Relaxed structures: I-42d CuGaSe2(101) on C2/m AlWO4(20-1)

1 cell of CuGaSe2(101) on 1 of AlWO4(20-1), with [010] along [010]; the film is strained by +2.1% and +1.8% in the plane and −1.7% along its normal. The learned potential PET-MAD placed the film on the substrate, for up to three pairs of terminations. DFT then relaxed up to 6 Å on each side of the interface, with the rest of the substrate held and the rest of the film rigid, and the same atoms of each slab alone.

The interface (14 Al, 10 Cu, 10 Ga, 56 O, 20 Se and 14 W atoms), relaxed in r2SCAN+rVV10:
124
Lattice="5.7096 0 0 2.8548 6.3002 0 0 0 60.48" pbc="T T F"
O 5.712 0.028 6.568
O 5.709 6.24 6.818
O 1.408 1.936 7.943
O 4.301 1.933 7.942
O 4.245 4.303 7.937
O 7.173 4.305 7.937
W 4.185 6.264 7.957
W 7.238 6.264 7.96
Al 5.71 3.148 8.143
Al 2.855 3.077 8.304
O 5.709 6.297 9.314
O 2.853 6.253 9.438
O 5.707 3.159 9.915
O 2.856 3.108 10.088
Al 2.854 0.025 11.24
O 1.387 1.226 11.331
O 4.321 1.225 11.332
O 4.31 5.04 11.336
O 7.109 5.04 11.335
W 4.411 3.133 11.402
W 7.009 3.134 11.402
Al 2.854 6.242 11.445
O 2.855 3.146 12.681
O 5.71 3.112 12.87
O 2.855 0.006 13.171
O 2.855 6.273 13.359
Al 2.855 3.166 14.554
O 1.448 1.886 14.663
O 4.261 1.886 14.663
O 4.303 4.386 14.653
O 7.116 4.386 14.653
W 4.407 6.286 14.658
W 7.012 6.286 14.658
Al 5.71 3.106 14.762
O 2.855 6.3 15.956
O 5.71 6.266 16.145
O 2.855 3.16 16.446
O 5.71 3.126 16.635
Al 5.71 0.02 17.829
O 1.448 1.239 17.928
O 4.261 1.239 17.928
W 1.552 3.14 17.933
W 4.157 3.14 17.933
O 4.261 5.04 17.938
O 7.158 5.04 17.938
Al 5.71 6.26 18.037
O 5.71 3.153 19.231
O 2.855 3.119 19.42
O 5.71 0.014 19.721
O 5.71 6.28 19.91
Al 5.71 3.173 21.104
O 1.407 1.893 21.213
O 4.303 1.893 21.213
O 4.261 4.393 21.203
O 7.158 4.393 21.203
W 4.157 6.293 21.208
W 7.262 6.293 21.208
Al 2.855 3.113 21.312
O 2.855 0.006 22.506
O 2.855 6.273 22.695
O 5.71 3.167 22.996
O 2.855 3.133 23.185
Al 2.854 0.028 24.413
O 1.407 1.246 24.514
O 4.3 1.248 24.506
W 4.416 3.15 24.472
W 7.004 3.149 24.474
O 4.305 5.049 24.501
O 7.111 5.045 24.495
Al 2.85 6.263 24.602
O 2.861 3.189 25.755
O 5.705 3.131 25.979
O 5.722 6.267 26.334
O 8.537 6.256 26.492
Al 2.864 3.154 27.543
O 1.504 1.895 27.743
O 4.219 1.91 27.849
W 4.38 6.255 27.802
Al 5.723 3.048 27.85
O 4.3 4.32 27.915
O 7.135 4.335 27.892
W 7.017 6.263 27.855
O 5.709 0.044 29.001
O 2.782 0.093 29.355
Se 6.456 2.712 30.476
Ga 1.934 0.635 31.042
Se 3.469 4.98 31.538
Ga 4.899 3.189 32.225
Se 3.535 1.214 32.794
Cu 7.795 5.621 33.377
Se 6.395 3.761 34.067
Cu 2.091 1.871 34.613
Se 0.659 0.006 35.214
Ga 4.931 4.423 35.866
Se 3.509 2.524 36.471
Ga 4.93 0.626 37.078
Se 6.376 5.026 37.725
Cu 2.056 3.13 38.305
Se 0.681 1.237 38.924
Cu 4.91 5.644 39.543
Se 3.521 3.749 40.122
Ga 4.931 1.849 40.77
Se 6.364 6.25 41.376
Ga 2.076 4.352 41.982
Se 6.376 2.452 42.63
Cu 2.056 0.556 43.209
Se 3.536 4.963 43.829
Cu 4.91 3.07 44.448
Se 3.521 1.174 45.027
Ga 7.786 5.575 45.675
Se 6.364 3.676 46.281
Ga 2.076 1.778 46.887
Se 3.521 6.178 47.535
Cu 4.911 4.282 48.114
Se 3.536 2.389 48.733
Cu 4.918 0.518 49.368
Se 6.377 4.933 49.916
Ga 2.09 3.068 50.569
Se 0.711 1.131 51.153
Ga 5.021 5.555 51.864
Se 3.633 3.57 52.388
Cu 4.617 1.239 52.631
Cu 7.742 4.936 53.232
Se 6.034 6.225 53.908

The strained slab of I-42d CuGaSe2(101) alone (10 Cu, 10 Ga and 20 Se atoms), relaxed in r2SCAN+rVV10:
40
Lattice="5.7096 0 0 2.8548 6.3002 0 0 0 38.4" pbc="T T F"
Se 6.383 2.533 7.438
Se 3.472 5.008 8.444
Ga 1.68 0.813 8.627
Ga 4.932 3.225 9.189
Se 3.608 1.242 9.943
Cu 7.882 5.599 10.388
Se 6.379 3.805 11.08
Cu 2.045 1.902 11.667
Se 0.666 0.005 12.275
Ga 4.938 4.431 12.92
Se 3.516 2.532 13.525
Ga 4.937 0.634 14.132
Se 6.383 5.034 14.779
Cu 2.063 3.138 15.359
Se 0.688 1.245 15.978
Cu 4.917 5.652 16.597
Se 3.528 3.756 17.177
Ga 4.938 1.856 17.825
Se 6.371 6.258 18.43
Ga 2.083 4.36 19.036
Se 6.383 2.459 19.684
Cu 2.063 0.564 20.264
Se 3.543 4.971 20.883
Cu 4.917 3.078 21.502
Se 3.528 1.182 22.081
Ga 7.793 5.582 22.73
Se 6.371 3.684 23.335
Ga 2.083 1.786 23.941
Se 3.528 6.185 24.589
Cu 4.918 4.29 25.168
Se 3.543 2.397 25.787
Cu 4.925 0.525 26.422
Se 6.384 4.941 26.97
Ga 2.097 3.075 27.623
Se 0.718 1.139 28.207
Ga 5.028 5.563 28.918
Se 3.639 3.578 29.442
Cu 4.623 1.246 29.685
Cu 7.749 4.944 30.286
Se 6.041 6.233 30.962

The interface (14 Al, 10 Cu, 10 Ga, 56 O, 20 Se and 14 W atoms), relaxed in r2SCAN+rVV10:
124
Lattice="5.7096 0 0 2.8548 6.3002 0 0 0 60.48" pbc="T T F"
O 5.712 0.028 6.608
O 5.709 6.24 6.859
O 1.408 1.936 7.984
O 4.301 1.933 7.983
O 4.245 4.303 7.978
O 7.173 4.305 7.978
W 4.185 6.264 7.998
W 7.238 6.264 8.001
Al 5.71 3.148 8.184
Al 2.855 3.077 8.344
O 5.709 6.297 9.354
O 2.853 6.253 9.479
O 5.707 3.159 9.956
O 2.856 3.108 10.129
Al 2.854 0.025 11.28
O 1.387 1.226 11.372
O 4.321 1.225 11.373
W 4.411 3.133 11.443
W 7.009 3.134 11.443
O 4.31 5.04 11.377
O 7.109 5.04 11.376
Al 2.854 6.242 11.486
O 2.855 3.146 12.722
O 5.71 3.112 12.91
O 2.855 0.006 13.211
O 2.855 6.273 13.4
Al 2.855 3.166 14.595
O 1.448 1.886 14.703
O 4.261 1.886 14.703
O 4.303 4.386 14.694
O 7.116 4.386 14.694
W 4.407 6.286 14.699
W 7.012 6.286 14.699
Al 5.71 3.106 14.802
O 2.855 6.3 15.997
O 5.71 6.266 16.186
O 2.855 3.16 16.487
O 5.71 3.126 16.675
Al 5.71 0.02 17.87
O 1.448 1.239 17.969
O 4.261 1.239 17.969
W 1.552 3.14 17.974
W 4.157 3.14 17.974
O 4.261 5.04 17.979
O 7.158 5.04 17.979
Al 5.71 6.26 18.078
O 5.71 3.153 19.272
O 2.855 3.119 19.461
O 5.71 0.014 19.762
O 5.71 6.28 19.951
Al 5.71 3.173 21.145
O 4.261 4.393 21.244
O 7.158 4.393 21.244
W 4.157 6.293 21.249
W 7.262 6.293 21.249
O 1.407 1.893 21.254
O 4.303 1.893 21.254
Al 2.855 3.113 21.353
O 2.855 0.006 22.547
O 2.855 6.273 22.736
O 5.71 3.167 23.037
O 2.855 3.133 23.226
Al 2.853 0.031 24.451
O 1.407 1.249 24.537
O 4.301 1.246 24.537
W 4.415 3.148 24.509
W 7.006 3.148 24.512
O 4.305 5.048 24.549
O 7.113 5.047 24.554
Al 2.854 6.268 24.663
O 2.864 3.164 25.796
O 5.703 3.118 26.008
O 2.842 0.014 26.38
O 2.854 6.294 26.55
Al 2.871 3.157 27.587
O 7.136 4.348 27.833
O 1.487 1.91 27.852
O 4.255 1.929 27.917
Al 5.729 3.084 27.86
W 4.396 6.271 27.887
W 6.995 6.28 27.88
O 4.304 4.327 27.952
O 2.824 6.201 29.11
O 2.852 0.135 29.373
Se 6.673 2.997 30.555
Cu 2.401 4.805 30.564
Cu 2.432 1.128 31.091
Se 4.07 5.492 32.024
Ga 5.417 3.515 32.52
Se 3.914 1.626 32.974
Ga 8.171 6.054 33.729
Se 6.818 4.138 34.407
Cu 2.553 2.252 34.871
Se 1.091 0.429 35.542
Cu 5.32 4.837 36.162
Se 3.931 2.941 36.741
Ga 5.341 1.041 37.389
Se 6.774 5.442 37.995
Ga 2.485 3.544 38.601
Se 1.076 1.644 39.249
Cu 5.321 6.048 39.828
Se 3.946 4.155 40.447
Cu 5.32 2.262 41.067
Se 3.931 0.367 41.646
Ga 2.486 4.767 42.294
Se 6.774 2.868 42.899
Ga 2.485 0.97 43.506
Se 3.931 5.37 44.154
Cu 5.321 3.474 44.733
Se 3.946 1.581 45.352
Cu 8.175 5.988 45.972
Se 6.786 4.093 46.551
Ga 2.486 2.193 47.199
Se 1.064 0.294 47.804
Ga 5.34 4.696 48.411
Se 3.922 2.822 49.056
Cu 5.303 0.922 49.657
Se 6.779 5.326 50.251
Cu 2.566 3.528 50.94
Se 1.151 1.587 51.385
Ga 5.332 5.905 52.14
Ga 4.934 2.015 52.705
Se 3.871 4.119 52.883
Se 3.926 0.297 53.895

The strained slab of I-42d CuGaSe2(101) alone (10 Cu, 10 Ga and 20 Se atoms), relaxed in r2SCAN+rVV10:
40
Lattice="5.7096 0 0 2.8548 6.3002 0 0 0 38.4" pbc="T T F"
Se 6.466 2.87 7.441
Cu 2.469 4.177 8.062
Cu 2.194 1.554 8.714
Se 4.054 5.537 8.947
Ga 5.458 3.566 9.482
Se 3.99 1.694 10.181
Ga 8.221 6.053 10.777
Se 6.803 4.182 11.435
Cu 2.501 2.297 11.977
Se 1.104 0.429 12.613
Cu 5.333 4.836 13.233
Se 3.944 2.941 13.812
Ga 5.354 1.041 14.46
Se 6.787 5.442 15.065
Ga 2.499 3.544 15.672
Se 1.09 1.643 16.32
Cu 5.334 6.048 16.899
Se 3.959 4.155 17.518
Cu 5.333 2.262 18.137
Se 3.944 0.366 18.717
Ga 2.499 4.767 19.365
Se 6.787 2.868 19.97
Ga 2.499 0.97 20.576
Se 3.945 5.37 21.224
Cu 5.334 3.474 21.804
Se 3.959 1.581 22.423
Cu 8.188 5.988 23.042
Se 6.799 4.092 23.621
Ga 2.499 2.192 24.27
Se 1.077 0.294 24.875
Ga 5.353 4.696 25.481
Se 3.935 2.822 26.127
Cu 5.316 0.922 26.727
Se 6.793 5.326 27.322
Cu 2.58 3.527 28.011
Se 1.164 1.586 28.455
Ga 5.345 5.904 29.211
Ga 4.948 2.015 29.775
Se 3.885 4.119 29.953
Se 3.939 0.297 30.965
